Relaxed structures: Pm-3m Ca3PN(110) on Fd-3m Ge(110)

2 cells of Ca3PN(110) on 3 of Ge(110), with [1-10] along [1-1-2]; the film is strained by +4.3% and +4.3% in the plane and −2.0% along its normal. The learned potential PET-MAD placed the film on the substrate, for up to three pairs of terminations. DFT then relaxed up to 6 Å on each side of the interface, with the rest of the substrate held and the rest of the film rigid, and the same atoms of each slab alone.

The interface (42 Ca, 66 Ge, 6 H, 14 N and 14 P atoms), relaxed in r2SCAN+rVV10:
142
Lattice="4.0008 5.658 0 -8.0016 5.658 0 0 0 57.6" pbc="T T F"
H 0.011 1.942 6.549
H -6 5.136 6.545
H -1.999 5.136 6.545
H 2.002 5.136 6.545
H -3.99 7.6 6.549
H 0.011 7.6 6.549
Ge -3.997 2.852 7.791
Ge 0.004 2.852 7.791
Ge -1.997 4.229 7.791
Ge 2.004 4.229 7.791
Ge -3.997 8.509 7.791
Ge -1.997 9.887 7.791
Ge 0.004 1.418 9.762
Ge -5.998 5.659 9.762
Ge -1.997 5.659 9.762
Ge 2.004 5.659 9.762
Ge -3.997 7.076 9.762
Ge 0.004 7.076 9.762
Ge -3.999 2.829 11.765
Ge 0.002 2.829 11.765
Ge -5.999 4.246 11.764
Ge -1.998 4.246 11.764
Ge 2.003 4.246 11.764
Ge -3.999 8.487 11.765
Ge 0 1.415 13.765
Ge -6.001 5.658 13.765
Ge -2 5.658 13.765
Ge 2 5.658 13.765
Ge -4.001 7.072 13.765
Ge 0 7.072 13.765
Ge -4.001 2.829 15.766
Ge 0 2.829 15.766
Ge -6.001 4.244 15.766
Ge -2 4.244 15.766
Ge 2 4.244 15.766
Ge -4.001 8.487 15.766
Ge 0 1.415 17.766
Ge -6.001 5.658 17.766
Ge -2 5.658 17.766
Ge 2 5.658 17.766
Ge -4.001 7.072 17.766
Ge 0 7.072 17.766
Ge -4.001 2.829 19.766
Ge 0 2.829 19.766
Ge -6.001 4.244 19.766
Ge -2 4.244 19.766
Ge 2 4.244 19.766
Ge -4.001 8.487 19.766
Ge 0 1.415 21.767
Ge -6.001 5.658 21.767
Ge -2 5.658 21.767
Ge 2 5.658 21.767
Ge -4.001 7.072 21.767
Ge 0 7.072 21.767
Ge -4.008 2.844 23.722
Ge -4.006 8.56 23.696
Ge -1.961 4.196 23.761
Ge -5.986 4.294 23.764
Ge 1.96 4.265 23.789
Ge 0.027 2.734 23.881
Ge -3.869 7.058 25.585
Ge -1.947 5.588 25.753
Ge 1.933 5.665 25.826
Ge -0.07 7.203 25.773
Ge -5.845 5.555 25.899
Ge -0.014 1.386 26.069
Ge -4.756 3.587 27.277
Ge -3.233 8.61 27.349
Ge 1.514 4.599 27.983
Ge -0.403 3.043 28.069
Ge -2.409 4.718 28.056
Ca 0.86 7.396 29.02
Ge -4.973 8.539 29.003
Ca -7.062 5.447 29.131
Ca -2.282 7.726 30.241
P -0.349 2.128 30.352
N -4.365 9.284 30.585
N -0.373 6.406 30.651
P -4.763 4.706 30.901
Ca 1.499 4.939 30.994
Ca -1.815 4.654 31.527
Ca -5.432 7.412 31.892
Ca 0.097 7.763 32.404
Ca -3.301 10.241 32.395
Ca -0.454 2.099 33.741
N -2.407 3.571 33.671
N -6.408 6.413 33.729
Ca -4.259 5.129 33.879
P 1.771 5.123 33.907
P -2.532 7.762 33.887
Ca -1.353 5.027 35.38
Ca -5.354 7.856 35.38
Ca 0.647 7.856 35.38
Ca -3.354 10.685 35.38
P -0.353 2.198 37.008
P -4.354 5.027 37.008
Ca 1.647 5.027 37.008
N -0.353 6.442 37.008
Ca -2.353 7.856 37.008
N -4.354 9.271 37.008
Ca -1.353 5.027 38.636
Ca -5.354 7.856 38.636
Ca 0.647 7.856 38.636
Ca -3.354 10.685 38.636
Ca -0.353 2.198 40.263
N -2.353 3.613 40.263
Ca -4.354 5.027 40.263
P 1.647 5.027 40.263
N -6.354 6.442 40.263
P -2.353 7.856 40.263
Ca -1.353 5.027 41.891
Ca -5.354 7.856 41.891
Ca 0.647 7.856 41.891
Ca -3.354 10.685 41.891
P -0.353 2.198 43.518
P -4.354 5.027 43.518
Ca 1.647 5.027 43.518
N -0.353 6.442 43.518
Ca -2.353 7.856 43.518
N -4.354 9.271 43.518
Ca -1.353 5.027 45.146
Ca -5.354 7.856 45.146
Ca 0.647 7.856 45.146
Ca -3.354 10.685 45.146
P 1.636 5.021 46.599
P -2.365 7.85 46.599
Ca -0.363 2.186 46.758
N -2.389 3.564 46.81
Ca -4.364 5.015 46.758
N -6.389 6.393 46.81
Ca 0.387 7.493 48.022
Ca -3.614 10.322 48.022
Ca -1.691 4.556 48.892
Ca -5.692 7.386 48.892
Ca 1.557 4.906 49.675
Ca -2.444 7.735 49.675
P -0.66 1.774 49.848
P -4.661 4.603 49.848
N -0.4 6.383 49.881
N -4.4 9.212 49.881
Ca 0.657 7.881 51.13
Ca -3.344 10.71 51.13

The strained slab of Pm-3m Ca3PN(110) alone (42 Ca, 14 N and 14 P atoms), relaxed in r2SCAN+rVV10:
70
Lattice="4.0008 5.658 0 -8.0016 5.658 0 0 0 35.84" pbc="T T F"
Ca -3.055 2.19 7.042
Ca -7.056 5.019 7.042
P -0.393 1.712 8.306
P -4.394 4.541 8.306
N -0.13 6.326 8.253
N -4.131 9.155 8.253
Ca 1.816 4.836 8.458
Ca -2.184 7.665 8.458
Ca -1.427 4.492 9.305
Ca -5.428 7.321 9.305
Ca 0.636 7.41 10.14
Ca -3.364 10.239 10.14
Ca -0.113 2.105 11.422
N -2.145 3.475 11.35
Ca -4.114 4.934 11.422
N -6.146 6.304 11.35
P 1.876 4.919 11.534
P -2.125 7.748 11.534
Ca -1.102 4.948 13.037
Ca -5.103 7.777 13.037
Ca 0.899 7.777 13.037
Ca -3.102 10.606 13.037
P -0.101 2.119 14.665
P -4.102 4.948 14.665
Ca 1.899 4.948 14.665
N -0.101 6.363 14.665
Ca -2.102 7.777 14.665
N -4.102 9.192 14.665
Ca -1.102 4.948 16.293
Ca -5.103 7.777 16.293
Ca 0.899 7.777 16.293
Ca -3.102 10.606 16.293
Ca -0.101 2.119 17.92
N -2.102 3.534 17.92
Ca -4.102 4.948 17.92
P 1.899 4.948 17.92
N -6.103 6.363 17.92
P -2.102 7.777 17.92
Ca -1.102 4.948 19.548
Ca -5.103 7.777 19.548
Ca 0.899 7.777 19.548
Ca -3.102 10.606 19.548
P -0.101 2.119 21.175
P -4.102 4.948 21.175
Ca 1.899 4.948 21.175
N -0.101 6.363 21.175
Ca -2.102 7.777 21.175
N -4.102 9.192 21.175
Ca -1.102 4.948 22.803
Ca -5.103 7.777 22.803
Ca 0.899 7.777 22.803
Ca -3.102 10.606 22.803
P 1.887 4.942 24.256
P -2.114 7.771 24.256
Ca -0.111 2.107 24.415
Ca -4.112 4.936 24.415
N -2.137 3.485 24.467
N -6.138 6.314 24.467
Ca 0.638 7.415 25.679
Ca -3.363 10.243 25.679
Ca -1.439 4.478 26.549
Ca -5.44 7.307 26.549
Ca 1.808 4.827 27.332
Ca -2.193 7.656 27.332
P -0.408 1.695 27.505
P -4.409 4.524 27.505
N -0.148 6.304 27.538
N -4.149 9.133 27.538
Ca 0.908 7.802 28.787
Ca -3.093 10.631 28.787
